Relaxed point defects in SrSiO3 (P21/c)

Each is one defect in a periodic cell, named by the atoms that it adds and removes. Nearby atoms may have rearranged, and its site needn't be the most stable one. Unless it was free, the lattice is the bulk crystal's, which may come from another functional.

Cr in place of one Si atom (CrO48Si15Sr16, charge -4, atomic moments summing to 3.3 μB), loosely relaxed in r2SCAN:
80
Lattice="7.4762 -6.0792 0.011 7.4762 6.0792 0.011 1.3358 0 12.0194" pbc="T T T"
O 9.479 -3.464 0.515
O 10.132 -0.861 0.488
O 2.661 -0.814 0.565
O 9.613 2.63 0.561
Si 5.693 -2.478 1.132
Si 5.702 3.533 1.084
O 6.431 4.96 1.106
O 6.397 -1.039 1.205
Si 10.075 -2.182 1.375
Si 10.1 3.933 1.454
Sr 8.273 -5.54 1.621
Sr 8.316 0.535 1.556
O 6.483 -3.719 1.742
O 6.482 2.284 1.713
O 11.632 -2.682 1.755
O 4.204 -2.463 1.922
Sr 4.572 0.567 1.948
Sr 12.098 0.586 2.066
O 9.244 -2.006 2.723
O 9.24 4.107 2.774
O 10.003 1.078 3.21
O 2.653 1.008 3.31
O 12.691 -0.973 3.707
O 7.685 -5.607 4.045
Sr 7.194 -2.679 4.224
O 5.365 -0.65 4.216
O 7.694 0.421 4.194
Sr 7.252 3.817 4.194
Sr 11.041 -2.524 4.382
Sr 3.517 -2.371 4.577
Si 1.679 0.862 4.602
Si 9.268 0.868 4.621
O 5.534 2.002 4.767
Si 6.183 0.535 4.91
O 12.734 2.246 4.929
Cr 13.208 0.219 5.178
O 9.178 -3.828 5.421
O 9.148 2.236 5.441
O 9.875 -0.35 5.525
O 2.217 -0.356 5.606
O 6.439 0.404 6.539
O 7.2 -2.111 6.628
Si 11.239 -0.393 6.625
O 7.203 3.895 6.696
O 14.379 0.616 6.819
Si 2.643 -0.533 7.203
O 3.381 -1.959 7.267
O 11.006 -1.913 7.28
Sr 5.346 -3.579 7.44
Si 7.049 -0.792 7.539
Si 14.609 -0.802 7.546
Sr 5.289 2.503 7.464
Sr 8.988 -3.38 7.832
O 3.414 0.75 7.79
O 11.055 0.741 7.816
Sr 9.013 2.214 7.908
O 8.727 5.443 8.124
O 8.438 -0.305 8.17
O 6.036 -1.094 8.765
O 13.703 -1.042 8.869
O 6.914 1.98 9.238
O 7.044 -3.983 9.323
Sr 11.541 -0.616 9.891
Sr 4.132 -0.605 10.071
O 4.514 2.529 10.159
O 12.038 2.474 10.191
O 9.702 -2.379 10.285
O 9.775 3.716 10.367
Sr 7.88 -0.61 10.486
Si 6.152 -3.934 10.63
Si 6.091 2.125 10.585
Sr 7.926 5.459 10.568
O 9.818 -5.069 10.823
Si 10.479 -3.619 10.922
O 9.816 1.044 10.865
Si 10.552 2.465 10.971
O 6.018 0.779 11.442
O 13.61 0.818 11.518
O 6.684 3.362 11.484
O 6.598 -2.63 11.56

Cr in place of one Si atom (CrO48Si15Sr16, charge -3, atomic moments summing to 0.9 μB), loosely relaxed in r2SCAN:
80
Lattice="7.4762 -6.0792 0.011 7.4762 6.0792 0.011 1.3358 0 12.0194" pbc="T T T"
O 9.526 -3.441 0.513
O 10.159 -0.832 0.534
O 2.686 -0.809 0.573
O 9.627 2.636 0.561
Si 5.708 -2.491 1.141
Si 5.71 3.53 1.086
O 6.423 -1.058 1.214
O 6.434 4.957 1.171
Si 10.09 -2.169 1.4
Sr 8.317 0.546 1.548
Si 10.122 3.934 1.457
Sr 8.3 -5.519 1.605
O 6.488 2.282 1.714
O 6.472 -3.744 1.766
O 11.658 -2.626 1.806
O 4.221 -2.47 1.931
Sr 12.088 0.534 2.001
Sr 4.59 0.55 1.956
O 9.248 -2.021 2.745
O 9.271 4.106 2.784
O 10.034 1.083 3.216
O 2.674 1.03 3.317
O 12.693 -0.911 3.91
O 7.687 -5.596 4.011
Sr 7.272 3.78 4.13
Sr 7.209 -2.714 4.217
O 5.39 -0.706 4.237
O 7.691 0.44 4.156
Sr 11.016 -2.585 4.415
Sr 3.526 -2.384 4.584
Si 1.675 0.851 4.587
Si 9.253 0.887 4.604
O 5.517 1.967 4.725
Si 6.188 0.515 4.896
O 12.731 2.127 5.007
Cr 13.08 0.298 5.206
O 9.162 -3.85 5.436
O 9.118 2.261 5.421
O 9.832 -0.328 5.53
O 2.21 -0.378 5.578
O 6.473 0.414 6.525
O 7.162 -2.123 6.609
Si 11.195 -0.346 6.602
O 7.023 3.974 6.576
O 14.257 0.612 6.774
O 11.068 -1.91 7.147
Si 2.611 -0.544 7.183
O 3.353 -1.969 7.255
Sr 5.328 -3.53 7.538
Si 7.045 -0.801 7.525
Si 14.543 -0.792 7.523
Sr 5.272 2.456 7.47
Sr 9.01 -3.299 7.834
O 3.364 0.74 7.792
O 11.043 0.739 7.83
Sr 9.012 2.191 7.902
O 8.664 5.416 8.055
O 8.452 -0.368 8.159
O 6.02 -1.085 8.746
O 13.688 -1.036 8.87
O 6.94 2.001 9.236
O 7.066 -3.985 9.323
Sr 11.574 -0.578 9.948
Sr 4.144 -0.571 10.086
O 4.534 2.505 10.148
O 12.059 2.451 10.197
O 9.745 -2.361 10.281
O 9.804 3.728 10.357
Sr 7.893 -0.62 10.486
Sr 7.952 5.453 10.546
Si 6.178 -3.944 10.635
Si 6.114 2.13 10.584
O 9.821 -5.052 10.849
Si 10.504 -3.609 10.924
O 9.819 1.055 10.87
Si 10.566 2.471 10.972
O 6.055 0.788 11.447
O 13.637 0.799 11.511
O 6.68 3.379 11.493
O 6.621 -2.646 11.567

Cr in place of one Si atom (CrO48Si15Sr16, charge -1, atomic moments summing to 2.6 μB), loosely relaxed in r2SCAN:
80
Lattice="7.4762 -6.0792 0.011 7.4762 6.0792 0.011 1.3358 0 12.0194" pbc="T T T"
O 9.54 -3.423 0.487
O 2.687 -0.805 0.536
O 9.631 2.645 0.52
O 10.152 -0.808 0.56
Si 5.73 -2.511 1.132
Si 5.706 3.543 1.079
O 6.459 -1.083 1.208
O 6.424 4.976 1.163
Si 10.088 -2.163 1.401
Si 10.13 3.938 1.421
Sr 8.308 -5.522 1.535
Sr 8.316 0.592 1.537
O 6.477 2.308 1.743
O 6.47 -3.76 1.806
O 11.663 -2.58 1.822
O 4.231 -2.464 1.897
Sr 4.585 0.543 1.892
Sr 12.034 0.519 1.934
O 9.259 -2.007 2.755
O 9.286 4.081 2.757
O 2.642 1.015 3.229
O 10.051 1.092 3.24
O 7.752 -5.814 4.042
O 12.726 -0.831 3.98
Sr 7.255 -2.53 4.14
O 7.664 0.592 4.148
Sr 7.273 3.692 4.065
O 5.412 -0.661 4.219
Sr 10.983 -2.495 4.47
Sr 3.547 -2.364 4.512
Si 1.739 0.822 4.545
Si 9.24 0.958 4.605
O 5.442 2.007 4.816
Cr 13.496 0.489 4.924
Si 6.16 0.575 4.904
O 12.774 2.148 4.99
O 9.094 -3.87 5.355
O 9.769 -0.321 5.51
O 9.19 2.297 5.473
O 2.358 -0.344 5.551
O 6.507 0.4 6.522
O 7.053 3.985 6.535
O 7.14 -2.196 6.585
O 14.25 0.613 6.735
Si 10.121 -0.517 7.119
O 10.789 -1.977 7.199
Si 2.712 -0.525 7.153
O 3.44 -1.948 7.27
Si 7.056 -0.857 7.441
Si 14.576 -0.789 7.482
Sr 12.761 2.449 7.527
Sr 5.261 2.522 7.488
Sr 8.9 -3.658 7.824
O 3.442 0.747 7.795
O 10.917 0.692 7.806
O 8.626 -0.459 7.894
Sr 8.992 2.546 7.936
O 8.717 5.452 7.978
O 6.239 -1.024 8.799
O 13.729 -1.039 8.825
O 6.987 2 9.206
O 7.031 -4.06 9.294
Sr 4.231 -0.57 10.079
Sr 11.72 -0.563 10.102
O 4.583 2.497 10.129
O 9.797 -2.343 10.225
O 12.072 2.482 10.16
O 9.808 3.721 10.28
Sr 7.986 -0.634 10.518
Sr 7.984 5.46 10.545
Si 6.173 -3.955 10.621
Si 6.163 2.118 10.565
O 9.849 -5.034 10.782
O 9.854 1.05 10.832
Si 10.542 -3.593 10.886
Si 10.574 2.48 10.933
O 6.122 0.767 11.416
O 6.678 -2.686 11.549
O 13.594 0.771 11.475
O 6.695 3.379 11.482

Cr in place of one Si atom (CrO48Si15Sr16, charge +1, atomic moments summing to 0.9 μB), loosely relaxed in r2SCAN:
80
Lattice="7.4762 -6.0792 0.011 7.4762 6.0792 0.011 1.3358 0 12.0194" pbc="T T T"
O 9.566 -3.494 0.494
O 10.157 -0.762 0.531
O 9.588 2.676 0.531
O 2.731 -0.796 0.576
Si 5.757 -2.512 1.106
Si 5.784 3.604 1.102
O 6.454 -1.07 1.201
O 6.494 5.03 1.191
Cr 10.119 -2.124 1.428
Si 10.151 3.934 1.439
Sr 0.86 0.558 1.506
Sr 8.254 0.669 1.512
O 6.544 -3.731 1.788
O 6.481 2.349 1.794
O 4.252 -2.535 1.884
Sr 4.579 0.522 1.931
O 11.781 -2.375 1.965
Sr 12.139 0.626 2.017
O 9.195 -1.9 2.766
O 9.329 4.105 2.797
O 10.047 0.966 3.21
O 2.582 1.165 3.222
O 7.671 -5.523 4.15
O 7.648 0.562 4.14
Sr 7.326 3.584 4.113
Sr 7.233 -2.511 4.157
O 5.394 -0.692 4.236
O 12.901 -0.725 4.252
Sr 3.57 -2.407 4.542
Sr 11.083 -2.428 4.578
Si 9.24 0.89 4.585
Si 1.767 0.964 4.585
O 12.896 1.941 4.776
O 5.435 1.98 4.821
Si 6.149 0.546 4.917
Si 13.641 0.524 4.925
O 9.173 -3.766 5.449
O 9.227 2.243 5.429
O 9.747 -0.386 5.506
O 2.323 -0.298 5.492
O 6.516 0.353 6.524
O 13.987 0.371 6.537
O 7.032 -2.275 6.585
O 7.117 3.83 6.56
Si 2.664 -0.5 7.11
Si 10.102 -0.547 7.12
O 10.855 -1.962 7.242
O 3.364 -1.943 7.206
Si 7.018 -0.927 7.44
Si 14.534 -0.908 7.433
Sr 5.269 2.433 7.541
Sr 12.696 2.429 7.561
O 3.415 0.736 7.793
O 10.848 0.701 7.795
Sr 8.941 -3.596 7.939
O 8.606 -0.593 7.887
Sr 8.968 2.509 7.923
O 8.63 5.561 7.874
O 6.209 -1.073 8.804
O 13.705 -1.09 8.783
O 6.971 -4.17 9.274
O 7.006 1.976 9.271
Sr 11.686 -0.562 9.969
Sr 4.228 -0.583 10.101
O 4.594 2.503 10.153
O 12.058 2.492 10.168
O 9.802 -2.337 10.252
O 9.783 3.718 10.265
Sr 7.955 -0.602 10.518
Sr 7.952 5.488 10.499
Si 6.15 -3.986 10.631
Si 6.172 2.128 10.619
O 9.84 -5.037 10.773
Si 10.547 -3.606 10.87
O 9.866 1.037 10.862
Si 10.556 2.488 10.938
O 6.713 -2.713 11.523
O 6.126 0.794 11.489
O 13.54 0.753 11.514
O 6.669 3.413 11.544
